Relaxed structures: Cmce P(010) on Fd-3m Si(110)

3 cells of P(010) on 2 of Si(110), with [10-1] along [001]; the film is strained by −1.1% and −4.6% in the plane and +1.1% along its normal. The learned potential PET-MAD placed the film on the substrate, for up to three pairs of terminations. DFT then relaxed up to 6 Å on each side of the interface, with the rest of the substrate held and the rest of the film rigid, and the same atoms of each slab alone.

The interface (H4P60Si48), relaxed in r2SCAN+rVV10:
112
Lattice="0 5.431 0 -7.6806 0 0 0 0 61.44" pbc="T T F"
H -7.673 2.223 6.531
H -3.832 2.223 6.531
H -5.749 4.58 6.531
H -1.909 4.58 6.531
Si -5.753 0.02 7.747
Si -1.913 0.02 7.747
Si -7.672 1.355 7.748
Si -3.832 1.355 7.748
Si -7.675 2.723 9.647
Si -3.835 2.723 9.647
Si -5.754 4.077 9.646
Si -1.914 4.077 9.646
Si -5.758 0.004 11.561
Si -1.918 0.004 11.561
Si -7.677 1.359 11.56
Si -3.836 1.359 11.56
Si -3.84 2.716 13.474
Si 0 2.716 13.474
Si -5.76 4.073 13.474
Si -1.92 4.073 13.474
Si -5.76 0 15.394
Si -1.92 0 15.394
Si -3.84 1.358 15.394
Si 0 1.358 15.394
Si -3.84 2.716 17.315
Si 0 2.716 17.315
Si -5.76 4.073 17.315
Si -1.92 4.073 17.315
Si -5.76 0 19.235
Si -1.92 0 19.235
Si -3.84 1.358 19.235
Si 0 1.358 19.235
Si -3.84 2.716 21.155
Si 0 2.716 21.155
Si -5.76 4.073 21.155
Si -1.92 4.073 21.155
Si -5.76 0 23.075
Si -1.92 0 23.075
Si -3.84 1.358 23.075
Si 0 1.358 23.075
Si -3.812 2.687 25.026
Si -0.028 2.745 24.971
Si -5.733 4.041 24.971
Si -1.948 4.101 25.026
Si -5.736 0.07 26.794
Si -0.025 1.284 26.793
Si -3.823 1.404 27.023
Si -1.938 5.381 27.024
Si -7.568 2.596 28.667
Si -5.873 4.188 28.668
Si -3.936 2.852 28.943
Si -1.826 3.93 28.941
P -6.857 1.771 30.704
P -6.588 5.016 30.704
P -4.701 2.317 31.04
P -1.062 4.463 31.038
P -3.929 0.278 31.345
P -1.832 1.071 31.346
P -1.403 1.417 33.54
P -6.931 1.687 33.501
P -6.514 5.076 33.48
P -4.362 5.357 33.538
P -3.903 3.236 33.656
P -1.858 3.539 33.661
P -5.242 1.411 36.723
P -3.101 1.724 36.713
P -0.121 3.222 36.723
P -5.661 3.535 36.713
P -2.682 5.032 36.723
P -0.541 5.345 36.713
P -0.12 0.507 38.853
P -5.66 0.821 38.864
P -2.68 2.317 38.853
P -0.539 2.632 38.864
P -5.24 4.128 38.853
P -3.099 4.442 38.864
P -3.962 0.506 42.11
P -1.821 0.819 42.1
P -6.522 2.317 42.11
P -4.381 2.629 42.1
P -1.401 4.127 42.11
P -6.942 4.44 42.1
P -1.4 1.412 44.239
P -3.96 3.223 44.239
P -6.52 5.033 44.239
P -6.94 1.727 44.25
P -1.819 3.537 44.25
P -4.38 5.347 44.25
P -5.242 1.411 47.496
P -3.101 1.724 47.486
P -0.121 3.222 47.496
P -5.661 3.535 47.486
P -2.682 5.032 47.496
P -0.541 5.345 47.486
P -0.12 0.507 49.626
P -5.66 0.821 49.637
P -2.68 2.317 49.626
P -0.539 2.632 49.637
P -5.24 4.128 49.626
P -3.099 4.442 49.637
P -3.95 0.534 52.849
P -1.81 0.845 52.845
P -6.51 2.344 52.849
P -4.37 2.656 52.845
P -1.389 4.154 52.849
P -6.93 4.466 52.845
P -1.388 1.441 54.963
P -6.931 1.746 54.971
P -3.948 3.251 54.963
P -1.81 3.556 54.971
P -6.508 5.062 54.963
P -4.371 5.367 54.971

The strained slab of Cmce P(010) alone (P60), relaxed in r2SCAN+rVV10:
60
Lattice="0 5.431 0 -7.6806 0 0 0 0 38.4" pbc="T T F"
P -3.898 0.555 7.396
P -1.76 0.866 7.392
P -6.459 2.365 7.396
P -4.32 2.676 7.392
P -1.338 4.176 7.396
P -6.88 4.486 7.392
P -1.341 1.456 9.528
P -6.879 1.773 9.531
P -3.901 3.266 9.528
P -1.758 3.583 9.531
P -6.461 5.077 9.528
P -4.318 5.393 9.531
P -3.09 1.692 12.747
P -5.651 3.503 12.747
P -0.53 5.313 12.747
P -5.231 1.379 12.757
P -0.11 3.19 12.757
P -2.671 5 12.757
P -0.109 0.475 14.886
P -5.649 0.789 14.897
P -2.669 2.285 14.886
P -0.528 2.6 14.897
P -5.229 4.096 14.886
P -3.089 4.41 14.897
P -3.951 0.474 18.143
P -1.81 0.787 18.133
P -6.511 2.285 18.143
P -4.37 2.597 18.133
P -1.391 4.095 18.143
P -6.931 4.408 18.133
P -1.389 1.38 20.273
P -6.929 1.695 20.284
P -3.949 3.191 20.273
P -1.808 3.505 20.284
P -6.509 5.001 20.273
P -4.369 5.315 20.284
P -5.231 1.379 23.53
P -3.09 1.692 23.52
P -0.11 3.19 23.53
P -5.651 3.503 23.52
P -2.671 5 23.53
P -0.53 5.313 23.52
P -0.109 0.475 25.659
P -5.649 0.789 25.67
P -2.669 2.285 25.659
P -0.528 2.6 25.67
P -5.229 4.096 25.659
P -3.089 4.41 25.67
P -3.939 0.502 28.882
P -1.799 0.813 28.878
P -6.499 2.312 28.882
P -4.359 2.624 28.878
P -1.378 4.122 28.882
P -6.919 4.434 28.878
P -1.377 1.409 30.996
P -6.92 1.714 31.004
P -3.937 3.219 30.996
P -1.8 3.524 31.004
P -6.498 5.03 30.996
P -4.36 5.335 31.004
